Relaxed crystal structures

Ru3PdAl4 (Pmmm), relaxed in r2SCAN:
{"group": "Pmmm", "cell": {"a": 3.034, "b": 4.195, "c": 8.427}, "sites": [["Ru", "1a", 0, 0, 0], ["Ru", "2r", 0, 0.5, 0.2567], ["Pd", "1c", 0, 0, 0.5], ["Al", "1f", 0.5, 0.5, 0], ["Al", "1h", 0.5, 0.5, 0.5], ["Al", "2s", 0.5, 0, 0.2403]]}

Ru2Al2Si (I4mm), relaxed in r2SCAN:
{"group": "I4mm", "cell": {"a": 3.069, "c": 13.959}, "sites": [["Al", "2a", 0, 0, 0], ["Ru", "2a", 0, 0, 0.617], ["Ru", "2a", 0, 0, 0.3951], ["Si", "2a", 0, 0, 0.2005], ["Al", "2a", 0, 0, 0.8065]]}

Ru2ZnAl2 (I4mm), relaxed in r2SCAN:
{"group": "I4mm", "cell": {"a": 3.037, "c": 14.588}, "sites": [["Al", "2a", 0, 0, 0], ["Ru", "2a", 0, 0, 0.6008], ["Ru", "2a", 0, 0, 0.3966], ["Zn", "2a", 0, 0, 0.1992], ["Al", "2a", 0, 0, 0.8054]]}

RuGaAl (P4/nmm), relaxed in r2SCAN:
{"group": "P4/nmm", "origin": 2, "cell": {"a": 3.155, "c": 8.338}, "sites": [["Al", "2c", 0.25, 0.25, 0.0903], ["Ru", "2c", 0.25, 0.25, 0.7532], ["Ga", "2c", 0.25, 0.25, 0.4128]]}

TiRu2Al2 (I4/mmm), relaxed in r2SCAN:
{"group": "I4/mmm", "cell": {"a": 3.102, "c": 14.542}, "sites": [["Ti", "2a", 0, 0, 0], ["Ru", "4e", 0, 0, 0.3941], ["Al", "4e", 0, 0, 0.1962]]}

ScRu2Al2 (I4/mmm), relaxed in r2SCAN:
{"group": "I4/mmm", "cell": {"a": 3.179, "c": 14.744}, "sites": [["Sc", "2a", 0, 0, 0], ["Ru", "4e", 0, 0, 0.3844], ["Al", "4e", 0, 0, 0.1967]]}

ScTiRu4Al4 (Cmmm), relaxed in r2SCAN:
{"group": "Cmmm", "cell": {"a": 4.436, "b": 14.653, "c": 4.433}, "sites": [["Sc", "2a", 0, 0, 0], ["Ti", "2c", 0.5, 0, 0.5], ["Ru", "4i", 0, 0.3899, 0], ["Ru", "4j", 0, 0.1098, 0.5], ["Al", "4i", 0, 0.1967, 0], ["Al", "4j", 0, 0.3041, 0.5]]}

ScZrRu4Al4 (Cmmm), relaxed in r2SCAN:
{"group": "Cmmm", "cell": {"a": 4.498, "b": 14.853, "c": 4.497}, "sites": [["Sc", "2a", 0, 0, 0], ["Zr", "2c", 0.5, 0, 0.5], ["Ru", "4i", 0, 0.3858, 0], ["Ru", "4j", 0, 0.114, 0.5], ["Al", "4i", 0, 0.1973, 0], ["Al", "4j", 0, 0.3013, 0.5]]}

MgRu2Al2 (I4/mmm), relaxed in PBEsol:
{"group": "I4/mmm", "cell": {"a": 3.145, "c": 14.48}, "sites": [["Mg", "2a", 0, 0, 0], ["Ru", "4e", 0, 0, 0.3836], ["Al", "4e", 0, 0, 0.1959]]}

Sc2Ru3RhAl4 (Amm2), relaxed in r2SCAN:
{"group": "Amm2", "cell": {"a": 4.475, "b": 4.478, "c": 14.856}, "sites": [["Sc", "2a", 0, 0, 0], ["Sc", "2b", 0.5, 0, 0.5008], ["Ru", "2b", 0.5, 0, 0.114], ["Ru", "2a", 0, 0, 0.6137], ["Ru", "2b", 0.5, 0, 0.8834], ["Rh", "2a", 0, 0, 0.3843], ["Al", "2a", 0, 0, 0.1938], ["Al", "2b", 0.5, 0, 0.696], ["Al", "2a", 0, 0, 0.8003], ["Al", "2b", 0.5, 0, 0.3004]]}

Sc2Ru3RhAl4 (P4/mmm), relaxed in r2SCAN:
{"group": "P4/mmm", "cell": {"a": 3.161, "c": 14.857}, "sites": [["Rh", "1a", 0, 0, 0], ["Sc", "2h", 0.5, 0.5, 0.111], ["Ru", "2g", 0, 0, 0.2242], ["Al", "2h", 0.5, 0.5, 0.3056], ["Al", "2g", 0, 0, 0.4098], ["Ru", "1d", 0.5, 0.5, 0.5]]}

Sc2Ru3RhAl4 (P3m1), relaxed in r2SCAN:
{"group": "P3m1", "cell": {"a": 4.35, "c": 10.159}, "sites": [["Sc", "1a", 0, 0, 0], ["Sc", "1a", 0, 0, 0.5022], ["Ru", "1b", "1/3", "2/3", 0.0833], ["Al", "1b", "1/3", "2/3", 0.3287], ["Ru", "1b", "1/3", "2/3", 0.5835], ["Al", "1b", "1/3", "2/3", 0.8265], ["Al", "1c", "2/3", "1/3", 0.1717], ["Ru", "1c", "2/3", "1/3", 0.4159], ["Al", "1c", "2/3", "1/3", 0.6714], ["Rh", "1c", "2/3", "1/3", 0.9142]]}

Sc2Ru3RhAl4 (P4mm), relaxed in r2SCAN:
{"group": "P4mm", "cell": {"a": 3.169, "c": 14.839}, "sites": [["Sc", "1a", 0, 0, 0], ["Ru", "1b", 0.5, 0.5, 0.117], ["Al", "1a", 0, 0, 0.1952], ["Al", "1b", 0.5, 0.5, 0.301], ["Rh", "1a", 0, 0, 0.3865], ["Sc", "1b", 0.5, 0.5, 0.5056], ["Ru", "1a", 0, 0, 0.6159], ["Al", "1b", 0.5, 0.5, 0.6998], ["Al", "1a", 0, 0, 0.8046], ["Ru", "1b", 0.5, 0.5, 0.886]]}
